Relaxed structures from a DFT study of O on Te's site beside a vacancy of Te in the same plane in free-standing monolayer 2H-MoTe2

They can include metastable forms and reference structures, such as a clean host or a free molecule. Learned potentials proposed many of the starting structures, and made any amorphous part.

A slab (Mo36OTe70, charge +1, net moment 3 μB), relaxed in r2SCAN+rVV10:
107
Lattice="21.2375 0 0 -10.6187 18.3922 0 0 0 20" pbc="T T F"
Te 0.173 2.026 7.941
Te -8.67 17.277 8.166
Te 3.651 2.02 8.312
Te 17.509 2.078 8.302
Te 1.819 5.017 8.3
Te 15.837 5.104 8.299
Te -3.548 8.132 8.316
Te 0.011 8.135 8.309
Te -5.209 17.332 8.334
Te 5.198 17.336 8.31
Te 7.12 2.044 8.383
Te 10.598 2.045 8.412
Te 14.072 2.023 8.4
Te 5.333 5.125 8.39
Te 8.841 5.125 8.422
Te 12.349 5.123 8.425
Te 7.076 8.194 8.42
Te 10.597 8.197 8.416
Te 14.144 8.194 8.431
Te -5.31 11.223 8.384
Te 1.784 11.22 8.4
Te 5.32 11.25 8.415
Te 8.84 11.278 8.424
Te 12.367 11.261 8.392
Te -7.049 14.275 8.386
Te -3.506 14.261 8.378
Te 0.006 14.267 8.399
Te 3.534 14.29 8.431
Te 7.089 14.376 8.398
Te 10.601 14.368 8.368
Te -1.744 17.342 8.402
Te 1.731 17.349 8.407
Te 8.88 17.599 8.397
Te 3.527 8.152 8.453
Te -1.759 11.16 8.453
Mo 0.4 0.094 9.961
Mo 19.611 1.664 9.969
Mo 1.763 2.911 10.039
Mo 17.434 0.036 10.138
Te -1.766 4.6 10.087
Mo -8.84 15.398 10.126
Mo -7.025 18.344 10.083
Mo 10.608 0 10.209
Mo 5.34 3.068 10.163
Mo 8.842 3.07 10.21
Mo 12.353 3.064 10.214
Mo 15.796 3.154 10.173
Mo 3.525 6.037 10.193
Mo 7.071 6.144 10.214
Mo 14.157 6.119 10.201
Mo 0.267 6.219 10.155
Mo 10.596 6.157 10.22
Mo 17.413 6.217 10.163
Mo -1.772 9.017 10.184
Mo -5.266 9.192 10.19
Mo 1.709 9.184 10.202
Mo 5.317 9.21 10.219
Mo 8.841 9.223 10.218
Mo 12.361 9.233 10.207
Mo -3.563 12.236 10.191
Mo 0.035 12.234 10.204
Mo 3.544 12.236 10.213
Mo 14.155 12.241 10.186
Mo 7.074 12.328 10.205
Mo 10.626 12.335 10.188
Mo -5.266 15.317 10.161
Mo -1.761 15.287 10.196
Mo 1.745 15.314 10.209
Mo 5.315 15.381 10.194
Mo 8.87 15.455 10.152
Mo -3.517 18.386 10.175
Mo 3.516 18.356 10.197
O 0.246 1.905 10.94
Te 8.962 17.706 11.764
Te 3.52 1.993 11.893
Te 17.688 2.127 11.91
Te -1.769 11.147 11.935
Te -7.084 14.33 11.932
Te 10.62 14.427 11.947
Te -5.291 17.362 11.946
Te 7.069 2.031 11.987
Te 10.595 2.041 12.015
Te 14.123 2.025 11.994
Te 1.735 4.881 11.968
Te 5.304 5.084 11.996
Te 8.834 5.117 12.012
Te 12.367 5.124 12.002
Te -3.544 8.109 12.039
Te 0 8.086 12.05
Te 3.509 8.125 11.962
Te 7.073 8.189 12.017
Te 10.607 8.205 12.017
Te 14.159 8.196 11.97
Te -5.316 11.229 11.996
Te 1.776 11.212 12.015
Te 5.327 11.261 12.013
Te 8.854 11.302 11.986
Te 12.372 11.284 11.998
Te -3.538 14.277 11.988
Te -0.007 14.27 12.009
Te 3.547 14.304 11.983
Te 7.127 14.414 11.972
Te -1.776 17.345 11.987
Te -8.777 17.432 11.957
Te 1.743 17.355 12.006
Te 5.26 17.373 12.048
Te 15.881 5.089 12.059

A slab (Mo36OTe70, charge +1, net moment 1 μB), relaxed in r2SCAN+rVV10:
107
Lattice="21.2375 0 0 -10.6187 18.3922 0 0 0 20" pbc="T T F"
Te 0.028 1.96 7.952
Te 1.837 5.061 8.2
Te 15.805 5.095 8.243
Te -3.588 8.29 8.239
Te 17.733 2.037 8.294
Te 0.032 8.253 8.258
Te -8.834 17.325 8.298
Te 7.089 2.047 8.394
Te 10.623 2.048 8.419
Te 3.537 2.057 8.368
Te 5.337 5.102 8.373
Te 12.334 5.108 8.397
Te 7.071 8.171 8.429
Te 10.599 8.175 8.428
Te 5.314 11.232 8.431
Te 12.373 11.239 8.411
Te -5.333 11.296 8.37
Te 1.795 11.274 8.39
Te -7.08 14.306 8.421
Te -3.527 14.325 8.392
Te 0.018 14.324 8.409
Te 7.086 14.295 8.418
Te 10.611 14.282 8.388
Te -5.287 17.371 8.359
Te -1.75 17.381 8.44
Te 1.792 17.385 8.421
Te 5.328 17.367 8.388
Te 8.859 17.356 8.385
Te 14.194 2.065 8.467
Te 8.837 5.112 8.462
Te 3.524 8.145 8.481
Te 14.149 8.176 8.475
Te -1.764 11.239 8.46
Te 8.839 11.228 8.464
Te 3.557 14.312 8.46
Te -1.825 5.12 9.093
Mo 0.088 0.148 10.028
Mo -1.518 2.704 10.04
Mo 1.532 3.006 9.992
Mo 0.29 6.247 10.031
Mo 16.08 3.168 10.148
Mo 17.321 6.343 10.057
Mo -1.782 9.053 10.141
Mo -7.108 18.368 10.117
Mo 7.05 0.019 10.195
Mo 10.655 0.023 10.224
Mo 17.711 0.062 10.158
Mo 8.841 3.037 10.225
Mo 5.311 3.089 10.175
Mo 12.367 3.104 10.218
Mo 3.503 5.962 10.166
Mo 14.147 6.024 10.191
Mo 7.031 6.134 10.23
Mo 10.629 6.146 10.237
Mo 1.676 9.237 10.183
Mo 5.328 9.196 10.232
Mo 8.837 9.163 10.244
Mo 12.344 9.22 10.223
Mo -5.227 9.277 10.175
Mo 3.547 12.235 10.231
Mo 14.147 12.248 10.208
Mo -3.595 12.295 10.193
Mo 0.058 12.286 10.206
Mo 7.061 12.275 10.238
Mo 10.636 12.277 10.223
Mo -1.763 15.312 10.211
Mo 8.877 15.318 10.193
Mo -5.292 15.359 10.189
Mo 1.763 15.354 10.227
Mo 5.36 15.359 10.221
Mo 12.35 15.354 10.173
Mo 3.592 18.37 10.214
O 0.042 1.943 11.001
Te 3.369 2.068 11.844
Te 14.257 2.094 11.926
Te 17.908 2.132 11.944
Te 1.636 4.946 11.944
Te 3.474 8.094 11.914
Te 14.195 8.163 11.917
Te -1.773 11.183 11.902
Te -8.896 17.451 11.924
Te 8.958 17.483 11.878
Te 7.036 2.041 12.005
Te 10.629 2.05 12.029
Te 5.267 5.073 12.017
Te 8.829 5.102 12.004
Te 12.385 5.109 12.04
Te 15.971 5.119 12.029
Te -0.021 8.092 11.979
Te -3.542 8.16 12.006
Te 7.056 8.16 12.048
Te 10.618 8.176 12.047
Te 1.767 11.231 12.028
Te 5.305 11.229 12.042
Te 8.851 11.243 12.013
Te 12.39 11.249 12.031
Te -5.315 11.266 12.018
Te -7.094 14.34 11.962
Te -3.547 14.32 12.005
Te 0.003 14.309 12.022
Te 3.561 14.32 11.996
Te 7.113 14.335 12.023
Te 10.631 14.331 12.011
Te -5.357 17.404 11.974
Te -1.777 17.383 11.982
Te 1.804 17.394 12.026
Te 5.382 17.409 12.008

A slab (Mo36OTe70, charge +1, net moment 3 μB), relaxed in HSE06:
107
Lattice="21.0747 0 0 -10.5374 18.2512 0 0 0 20" pbc="T T F"
Te 0.186 1.996 7.96
Te -8.601 17.139 8.17
Te 3.629 1.994 8.316
Te 17.363 2.054 8.316
Te 1.814 4.972 8.305
Te 15.704 5.06 8.307
Te -3.527 8.072 8.303
Te 0.008 8.072 8.303
Te -5.168 17.193 8.333
Te 5.152 17.198 8.311
Te 7.067 2.023 8.38
Te 10.514 2.024 8.408
Te 13.955 1.998 8.399
Te 5.297 5.078 8.382
Te 8.773 5.082 8.421
Te 12.25 5.077 8.422
Te 7.021 8.127 8.413
Te 10.515 8.13 8.41
Te 14.034 8.134 8.432
Te -5.27 11.137 8.378
Te 1.766 11.133 8.392
Te 5.278 11.16 8.409
Te 8.771 11.187 8.424
Te 12.27 11.172 8.387
Te -3.479 14.149 8.373
Te -6.995 14.161 8.392
Te 0.003 14.155 8.394
Te 3.503 14.174 8.435
Te 7.032 14.262 8.397
Te 10.519 14.256 8.366
Te -1.731 17.203 8.405
Te 1.714 17.21 8.405
Te 8.808 17.465 8.401
Te 3.497 8.088 8.457
Te -1.747 11.067 8.461
Mo 0.4 0.082 9.962
Mo 19.462 1.642 9.969
Mo 1.761 2.878 10.038
Mo 17.291 0.027 10.137
Te -1.754 4.556 10.082
Mo 0.266 6.176 10.149
Mo -8.778 15.276 10.12
Mo 8.801 15.327 10.146
Mo -6.965 18.194 10.082
Mo 5.306 3.041 10.156
Mo 8.774 3.039 10.201
Mo 12.251 3.033 10.207
Mo 15.656 3.123 10.169
Mo 3.511 5.982 10.182
Mo 7.013 6.094 10.202
Mo 10.516 6.108 10.209
Mo 14.036 6.076 10.193
Mo 17.278 6.186 10.156
Mo -1.765 8.93 10.176
Mo -5.222 9.127 10.182
Mo 1.685 9.121 10.192
Mo 5.282 9.139 10.207
Mo 8.773 9.143 10.206
Mo 12.259 9.164 10.196
Mo -3.545 12.146 10.182
Mo 0.042 12.143 10.195
Mo 3.515 12.129 10.204
Mo 14.044 12.136 10.177
Mo 7.015 12.231 10.195
Mo 10.546 12.24 10.178
Mo -5.219 15.198 10.155
Mo -1.749 15.159 10.188
Mo 1.723 15.194 10.201
Mo 5.274 15.259 10.188
Mo -3.493 18.241 10.168
Mo -0.01 18.248 10.201
Mo 3.482 18.207 10.192
O 0.246 1.879 10.935
Te 8.889 17.562 11.755
Te 3.505 1.969 11.885
Te 17.536 2.103 11.892
Te 3.481 8.062 11.935
Te -1.757 11.056 11.909
Te -7.029 14.213 11.913
Te 10.537 14.31 11.935
Te -5.246 17.221 11.937
Te -8.705 17.288 11.948
Te 7.017 2.01 11.974
Te 10.509 2.02 12.002
Te 14.002 2 11.984
Te 1.74 4.846 11.953
Te 5.27 5.04 11.984
Te 15.747 5.049 12.04
Te 8.765 5.075 11.991
Te 12.267 5.08 11.988
Te -0.001 8.027 12.04
Te -3.524 8.051 12.036
Te 7.019 8.122 12.001
Te 10.523 8.139 12.001
Te 14.047 8.138 11.951
Te -5.276 11.143 11.985
Te 1.759 11.125 12.003
Te 5.285 11.168 11.998
Te 8.784 11.209 11.965
Te 12.273 11.195 11.984
Te -3.51 14.164 11.977
Te -0.009 14.156 11.997
Te 3.516 14.186 11.962
Te 7.069 14.296 11.958
Te -1.764 17.206 11.968
Te 1.724 17.215 11.994
Te 5.21 17.23 12.039

A slab (Mo36OTe70, charge +1, net moment 1 μB), relaxed in HSE06:
107
Lattice="21.0747 0 0 -10.5374 18.2512 0 0 0 20" pbc="T T F"
Te 0.186 2.006 7.942
Te -8.602 17.143 8.16
Te 3.629 1.999 8.315
Te 17.362 2.07 8.298
Te 1.817 4.98 8.293
Te 15.691 5.054 8.261
Te -3.515 8.062 8.299
Te 0.021 8.071 8.285
Te -5.169 17.195 8.322
Te 5.148 17.203 8.301
Te 7.065 2.022 8.365
Te 10.51 2.021 8.404
Te 13.947 1.999 8.386
Te 5.298 5.079 8.372
Te 8.767 5.083 8.423
Te 12.228 5.063 8.377
Te 7.022 8.13 8.397
Te 10.518 8.126 8.397
Te -5.262 11.141 8.353
Te 1.769 11.134 8.38
Te 5.283 11.164 8.398
Te 8.778 11.185 8.425
Te 12.278 11.167 8.368
Te -6.991 14.157 8.397
Te -3.478 14.152 8.358
Te 0.002 14.152 8.383
Te 3.502 14.174 8.431
Te 7.033 14.266 8.381
Te 10.521 14.256 8.352
Te -1.734 17.2 8.405
Te 1.709 17.205 8.388
Te 8.805 17.471 8.391
Te 3.504 8.092 8.456
Te 14.055 8.11 8.479
Te -1.75 11.059 8.473
Mo 0.397 0.095 9.949
Mo 19.459 1.657 9.951
Mo 1.751 2.89 10.026
Te -1.768 4.59 10.048
Mo 17.286 0.044 10.121
Mo 5.317 3.045 10.149
Mo 0.268 6.181 10.136
Mo 17.203 6.158 10.144
Mo -5.206 15.204 10.147
Mo -8.786 15.282 10.109
Mo 8.801 15.325 10.133
Mo -6.965 18.189 10.073
Mo 8.764 3.03 10.193
Mo 12.25 3.059 10.196
Mo 15.636 3.136 10.154
Mo 3.514 5.977 10.173
Mo 14.005 5.962 10.182
Mo 7.004 6.107 10.194
Mo 10.536 6.1 10.2
Mo -1.748 8.895 10.166
Mo 1.684 9.127 10.183
Mo 5.297 9.146 10.199
Mo 8.772 9.126 10.197
Mo -5.152 9.16 10.173
Mo 12.238 9.177 10.187
Mo 0.053 12.146 10.187
Mo 3.516 12.123 10.195
Mo 14.052 12.11 10.168
Mo -3.564 12.16 10.175
Mo 7.014 12.24 10.184
Mo 10.566 12.242 10.168
Mo -1.751 15.147 10.18
Mo 1.716 15.197 10.192
Mo 5.279 15.263 10.176
Mo -3.501 18.249 10.161
Mo -0.001 18.243 10.193
Mo 3.468 18.206 10.18
O 0.236 1.893 10.92
Te 8.883 17.569 11.736
Te 3.502 1.975 11.867
Te 17.543 2.125 11.872
Te 1.736 4.853 11.943
Te 3.487 8.066 11.919
Te 14.067 8.11 11.885
Te -1.76 11.046 11.882
Te 8.791 11.208 11.944
Te -7.027 14.208 11.89
Te 3.517 14.188 11.947
Te 7.071 14.303 11.949
Te 10.537 14.312 11.926
Te -5.248 17.223 11.932
Te -8.711 17.293 11.937
Te 7.015 2.01 11.974
Te 10.509 2.019 11.989
Te 13.999 2.002 11.973
Te 5.27 5.042 11.978
Te 8.761 5.077 11.973
Te 12.247 5.066 12.012
Te -3.511 8.036 12.021
Te 0.011 8.022 12.038
Te 7.02 8.125 12.001
Te 10.527 8.135 11.996
Te -5.269 11.147 11.993
Te 1.762 11.125 11.999
Te 5.29 11.174 11.99
Te 12.28 11.19 11.984
Te -3.51 14.167 11.978
Te -0.009 14.153 11.992
Te -1.765 17.203 11.953
Te 1.723 17.21 11.992
Te 5.21 17.238 12.022
Te 15.733 5.041 12.058

A slab (Mo36OTe70, net moment 2 μB), relaxed in HSE06:
107
Lattice="21.0747 0 0 -10.5374 18.2512 0 0 0 20" pbc="T T F"
Te 0.062 1.946 7.927
Te 17.574 2.016 8.274
Te 1.754 5.032 8.321
Te 0.012 8.155 8.311
Te -8.77 17.195 8.343
Te 3.519 2.034 8.37
Te -1.766 5.024 8.364
Te 5.261 5.074 8.44
Te 15.802 5.106 8.387
Te -3.542 8.113 8.378
Te -5.279 11.152 8.448
Te -7.022 14.18 8.448
Te -3.502 14.197 8.448
Te 10.529 14.167 8.427
Te -5.244 17.228 8.405
Te 5.279 17.234 8.427
Te 8.785 17.222 8.379
Te 7.032 2.035 8.454
Te 10.551 2.04 8.478
Te 14.089 2.052 8.48
Te 8.773 5.073 8.504
Te 12.287 5.077 8.473
Te 3.494 8.08 8.485
Te 7.01 8.103 8.493
Te 10.522 8.107 8.494
Te 14.037 8.108 8.481
Te 5.266 11.138 8.484
Te 8.767 11.136 8.496
Te 12.282 11.141 8.473
Te -1.754 11.16 8.456
Te 1.769 11.163 8.453
Te 0.016 14.206 8.459
Te 3.524 14.197 8.487
Te 7.025 14.182 8.46
Te -1.736 17.245 8.473
Te 1.775 17.249 8.468
Mo -1.553 2.814 9.926
Mo 0.035 0.165 10.014
Mo 1.551 2.911 10.014
Mo -0.021 6.133 10.038
Mo -3.493 6.091 10.119
Mo -7.045 18.244 10.142
Mo 7.006 0.003 10.231
Mo 14.099 -0.001 10.239
Mo 17.594 0.074 10.154
Mo 5.238 3.053 10.209
Mo 15.952 3.108 10.172
Mo 3.45 5.99 10.209
Mo 14.074 6.062 10.248
Mo -5.243 9.118 10.234
Mo -1.757 9.051 10.172
Mo 1.69 9.11 10.216
Mo -3.528 12.166 10.233
Mo 0.018 12.171 10.238
Mo 14.046 12.156 10.246
Mo -5.267 15.223 10.221
Mo -1.749 15.202 10.246
Mo 5.302 15.236 10.248
Mo 8.806 15.219 10.209
Mo 12.265 15.217 10.195
Mo 10.564 0.014 10.26
Mo 8.778 3.03 10.267
Mo 12.314 3.063 10.26
Mo 6.984 6.075 10.273
Mo 10.548 6.086 10.283
Mo 5.251 9.111 10.272
Mo 8.768 9.109 10.287
Mo 12.283 9.126 10.272
Mo 3.514 12.153 10.265
Mo 7.015 12.171 10.272
Mo 10.537 12.174 10.258
Mo 1.761 15.223 10.259
O -0.005 1.977 10.928
Te 3.342 2.043 11.893
Te 17.829 2.156 11.926
Te 1.519 4.902 11.88
Te -8.857 17.337 11.908
Te 8.879 17.375 11.896
Te 6.971 2.026 12.022
Te 14.175 2.073 11.974
Te 5.19 5.035 12.033
Te 15.925 5.077 11.986
Te -3.465 8.043 11.979
Te -0.053 8 11.977
Te 3.436 8.037 11.992
Te 14.073 8.103 12.027
Te -5.262 11.145 12.03
Te -1.756 11.097 11.975
Te 1.74 11.119 12.03
Te 12.294 11.164 12.05
Te -7.046 14.228 11.998
Te -3.523 14.198 12.02
Te 0.004 14.191 12.038
Te 3.535 14.21 12.032
Te 7.06 14.236 12.033
Te 10.541 14.231 12.021
Te -1.763 17.245 12.02
Te -5.323 17.264 11.991
Te 1.797 17.259 12.04
Te 5.36 17.298 12.005
Te 10.558 2.034 12.051
Te 8.762 5.061 12.051
Te 12.324 5.068 12.06
Te 6.992 8.095 12.07
Te 10.536 8.109 12.073
Te 5.257 11.142 12.061
Te 8.778 11.161 12.054

A slab (Mo36OTe70, charge +2), relaxed in HSE06:
107
Lattice="21.0747 0 0 -10.5374 18.2512 0 0 0 20" pbc="T T F"
Te 0.005 1.945 7.954
Te 17.599 2.018 8.285
Te 1.771 5.07 8.263
Te 15.762 5.11 8.342
Te -3.562 8.127 8.329
Te 0.038 8.129 8.303
Te -8.782 17.204 8.313
Te 7.025 2.041 8.414
Te 10.549 2.043 8.438
Te 3.491 2.058 8.366
Te 5.272 5.08 8.398
Te 12.273 5.079 8.432
Te 7.02 8.109 8.442
Te 10.523 8.111 8.444
Te 5.274 11.141 8.435
Te 12.281 11.145 8.423
Te -5.285 11.165 8.399
Te 1.776 11.162 8.407
Te -7.027 14.187 8.42
Te -3.505 14.194 8.408
Te 0.013 14.197 8.419
Te 7.03 14.182 8.415
Te 10.531 14.168 8.383
Te -5.256 17.238 8.37
Te -1.741 17.246 8.446
Te 5.276 17.23 8.381
Te 8.782 17.222 8.371
Te 1.776 17.252 8.431
Te 14.104 2.063 8.474
Te -1.778 5.033 8.542
Te 8.773 5.078 8.472
Te 3.507 8.085 8.469
Te 14.035 8.113 8.469
Te -1.752 11.124 8.455
Te 8.773 11.139 8.46
Te 3.525 14.194 8.455
Mo 0.05 0.167 10.025
Mo -1.52 2.779 9.992
Mo 1.498 2.99 9.992
Mo 17.573 0.052 10.142
Mo 0.089 6.116 10.057
Mo 17.456 6.149 10.119
Mo -7.065 18.245 10.117
Mo 6.991 0.016 10.196
Mo 10.569 0.022 10.226
Mo 8.773 3.027 10.232
Mo 5.24 3.073 10.181
Mo 12.298 3.076 10.232
Mo 15.981 3.139 10.161
Mo 3.457 5.969 10.187
Mo 14.059 6.038 10.224
Mo 6.978 6.09 10.237
Mo 10.551 6.099 10.246
Mo -1.754 8.971 10.155
Mo -5.224 9.149 10.205
Mo 1.696 9.127 10.198
Mo 5.28 9.122 10.236
Mo 8.772 9.102 10.246
Mo 12.263 9.141 10.235
Mo 3.52 12.138 10.226
Mo 14.041 12.149 10.21
Mo -3.55 12.165 10.201
Mo 0.04 12.164 10.208
Mo 7.012 12.177 10.23
Mo 10.548 12.182 10.218
Mo -5.264 15.232 10.187
Mo -1.752 15.188 10.211
Mo 1.753 15.224 10.222
Mo 5.313 15.24 10.21
Mo 8.812 15.204 10.18
Mo 12.251 15.23 10.165
Mo 3.572 18.239 10.21
O 0.001 1.964 10.964
Te 3.322 2.06 11.849
Te 14.167 2.075 11.938
Te 17.81 2.102 11.907
Te 1.581 4.918 11.914
Te -1.755 11.078 11.926
Te -8.845 17.323 11.905
Te 8.875 17.34 11.87
Te 6.97 2.03 11.996
Te 10.55 2.035 12.025
Te 5.216 5.041 12.013
Te 8.761 5.067 12.011
Te 12.298 5.071 12.041
Te 15.867 5.083 12.002
Te -0.009 8.019 11.962
Te 3.47 8.049 11.95
Te -3.504 8.072 11.986
Te 7.007 8.102 12.044
Te 10.533 8.116 12.046
Te 14.061 8.115 11.975
Te 1.756 11.138 12.015
Te 5.269 11.149 12.031
Te -5.274 11.165 12.012
Te 8.782 11.163 12.009
Te 12.29 11.169 12.022
Te -7.047 14.228 11.958
Te -3.525 14.198 11.992
Te 0.002 14.188 12.009
Te 3.536 14.206 11.987
Te 7.06 14.227 12.002
Te 10.546 14.223 11.997
Te -1.768 17.245 11.977
Te -5.326 17.269 11.963
Te 1.793 17.256 12.01
Te 5.34 17.272 11.994

A slab (Mo36OTe70, charge -1, net moment 1 μB), relaxed in r2SCAN+rVV10:
107
Lattice="21.2375 0 0 -10.6187 18.3922 0 0 0 20" pbc="T T F"
Te 0.045 1.975 7.904
Te -1.776 5.05 8.179
Te 17.714 2.044 8.28
Te 1.717 5.096 8.346
Te 0.009 8.196 8.327
Te 3.541 2.061 8.353
Te 15.956 5.14 8.397
Te -3.546 8.164 8.371
Te -1.765 11.267 8.429
Te -7.077 14.293 8.449
Te 10.612 14.278 8.443
Te -8.85 17.341 8.358
Te -5.292 17.371 8.413
Te 5.32 17.376 8.438
Te 8.859 17.356 8.369
Te 7.078 2.06 8.468
Te 10.628 2.061 8.493
Te 14.188 2.067 8.465
Te 5.282 5.123 8.462
Te 8.836 5.117 8.515
Te 12.389 5.116 8.486
Te 3.522 8.145 8.48
Te 7.062 8.166 8.518
Te 10.608 8.167 8.514
Te 14.152 8.168 8.469
Te -5.312 11.234 8.454
Te 1.78 11.242 8.468
Te 5.305 11.224 8.506
Te 8.837 11.223 8.51
Te 12.382 11.227 8.488
Te -3.532 14.317 8.454
Te 0.016 14.324 8.468
Te 3.551 14.309 8.493
Te 7.079 14.296 8.479
Te -1.755 17.388 8.474
Te 1.786 17.388 8.48
Mo -1.556 2.947 9.884
Mo 0.008 0.193 10.016
Mo 1.554 2.927 10
Mo -0.177 6.133 10.026
Mo 3.513 0.019 10.148
Mo -3.378 6.092 10.082
Mo 7.059 0.007 10.245
Mo 17.754 0.071 10.155
Mo 5.255 3.074 10.223
Mo 16.051 3.103 10.176
Mo 3.453 6.065 10.227
Mo 14.197 6.125 10.247
Mo -5.282 9.168 10.226
Mo -1.762 9.167 10.159
Mo 1.72 9.161 10.225
Mo -3.539 12.263 10.236
Mo 0.001 12.266 10.246
Mo -5.317 15.346 10.232
Mo 12.368 15.337 10.21
Mo 8.878 15.353 10.225
Mo 10.633 0.014 10.275
Mo 14.201 0.018 10.252
Mo 8.839 3.063 10.286
Mo 12.42 3.08 10.273
Mo 7.036 6.116 10.298
Mo 10.627 6.125 10.303
Mo 5.277 9.175 10.297
Mo 8.838 9.186 10.311
Mo 12.397 9.19 10.287
Mo -7.074 12.259 10.258
Mo 3.536 12.257 10.283
Mo 7.075 12.265 10.295
Mo 10.617 12.266 10.278
Mo -1.766 15.335 10.256
Mo 1.779 15.343 10.273
Mo 5.335 15.357 10.265
O -0.024 2.035 10.91
Te 3.339 2.076 11.912
Te 18 2.213 11.886
Te 1.439 4.939 11.856
Te -8.939 17.492 11.911
Te 8.947 17.527 11.923
Te 7.013 2.048 12.04
Te 14.284 2.092 12.006
Te 16.125 5.122 11.958
Te -0.09 8.035 11.963
Te -3.445 8.062 11.964
Te 3.45 8.1 12.035
Te 14.209 8.157 12.049
Te -5.286 11.211 12.031
Te -1.772 11.188 11.998
Te 1.74 11.196 12.04
Te -7.096 14.339 12.023
Te -3.553 14.31 12.031
Te 10.626 14.348 12.041
Te -5.376 17.408 12.003
Te -1.784 17.384 12.046
Te 5.41 17.451 12.014
Te 10.64 2.055 12.069
Te 5.203 5.076 12.051
Te 8.829 5.101 12.084
Te 12.447 5.11 12.072
Te 7.044 8.156 12.096
Te 10.63 8.169 12.094
Te 5.292 11.232 12.085
Te 8.85 11.25 12.088
Te 12.402 11.248 12.068
Te 0 14.303 12.051
Te 3.559 14.326 12.06
Te 7.115 14.357 12.052
Te 1.81 17.399 12.057

A slab (Mo36OTe70, charge -1, net moment 1 μB), relaxed in r2SCAN+rVV10:
107
Lattice="21.2375 0 0 -10.6187 18.3922 0 0 0 20" pbc="T T F"
Te 0.173 2.037 7.925
Te -8.669 17.277 8.166
Te 3.658 2.012 8.312
Te 17.513 2.104 8.305
Te 1.822 5.017 8.297
Te 15.816 5.113 8.296
Te 0.013 8.151 8.307
Te -5.205 17.327 8.328
Te 5.202 17.347 8.308
Te 7.124 2.034 8.375
Te 10.594 2.037 8.404
Te 14.075 2.036 8.426
Te 5.331 5.113 8.385
Te 8.835 5.116 8.439
Te 12.332 5.113 8.422
Te -3.553 8.108 8.354
Te 7.066 8.186 8.421
Te 10.593 8.193 8.416
Te -5.305 11.228 8.372
Te 1.778 11.238 8.389
Te 5.311 11.246 8.418
Te 8.837 11.272 8.436
Te 12.371 11.257 8.395
Te -7.045 14.274 8.395
Te -3.501 14.262 8.374
Te 0.006 14.274 8.395
Te 3.532 14.298 8.44
Te 7.085 14.374 8.393
Te 10.602 14.364 8.362
Te -1.74 17.34 8.408
Te 1.733 17.354 8.405
Te 8.882 17.591 8.395
Te 3.509 8.142 8.478
Te 14.149 8.186 8.465
Te -1.763 11.162 8.465
Mo 19.618 1.669 9.948
Mo 0.402 0.098 9.955
Mo 1.784 2.909 10.032
Mo 17.437 0.048 10.131
Te -1.738 4.571 10.059
Mo 0.269 6.226 10.146
Mo -8.846 15.396 10.122
Mo 8.869 15.441 10.147
Mo -7.013 18.323 10.08
Mo 10.614 0.002 10.209
Mo 8.843 3.042 10.211
Mo 5.364 3.055 10.16
Mo 12.314 3.063 10.218
Mo 15.811 3.18 10.179
Mo 3.531 6.001 10.192
Mo 7.055 6.141 10.215
Mo 14.128 6.081 10.206
Mo 17.415 6.136 10.167
Mo 10.598 6.16 10.222
Mo -1.762 9.02 10.184
Mo -5.25 9.234 10.194
Mo 1.684 9.231 10.2
Mo 5.32 9.21 10.22
Mo 8.834 9.207 10.219
Mo 12.338 9.239 10.209
Mo 3.535 12.236 10.213
Mo 14.165 12.232 10.185
Mo -3.576 12.251 10.191
Mo 0.043 12.253 10.204
Mo 7.063 12.332 10.203
Mo 10.632 12.339 10.187
Mo -5.251 15.322 10.159
Mo -1.76 15.282 10.195
Mo 1.734 15.326 10.208
Mo 5.322 15.389 10.192
Mo 3.514 18.342 10.198
Mo -3.519 18.383 10.173
O 0.224 1.913 10.914
Te 8.961 17.699 11.748
Te 3.528 1.99 11.884
Te 17.717 2.16 11.885
Te 3.487 8.115 11.936
Te 14.162 8.19 11.944
Te -1.772 11.15 11.922
Te -7.08 14.331 11.919
Te 10.62 14.427 11.946
Te -8.776 17.434 11.949
Te -5.287 17.358 11.946
Te 7.071 2.019 11.991
Te 10.588 2.031 12.026
Te 14.122 2.035 11.974
Te 1.726 4.876 11.965
Te 5.3 5.067 11.998
Te 8.827 5.107 11.997
Te 12.349 5.113 12.013
Te -3.547 8.087 12.008
Te 0.004 8.097 12.044
Te 7.063 8.181 12.019
Te 10.602 8.202 12.021
Te -5.311 11.239 12.01
Te 1.77 11.23 12.024
Te 5.318 11.258 12.01
Te 8.85 11.299 11.973
Te 12.374 11.284 11.996
Te -3.534 14.281 11.99
Te -0.007 14.277 12.011
Te 3.547 14.313 11.972
Te 7.125 14.415 11.97
Te -1.775 17.343 11.978
Te 1.745 17.358 12.009
Te 5.269 17.385 12.044
Te 15.857 5.098 12.075
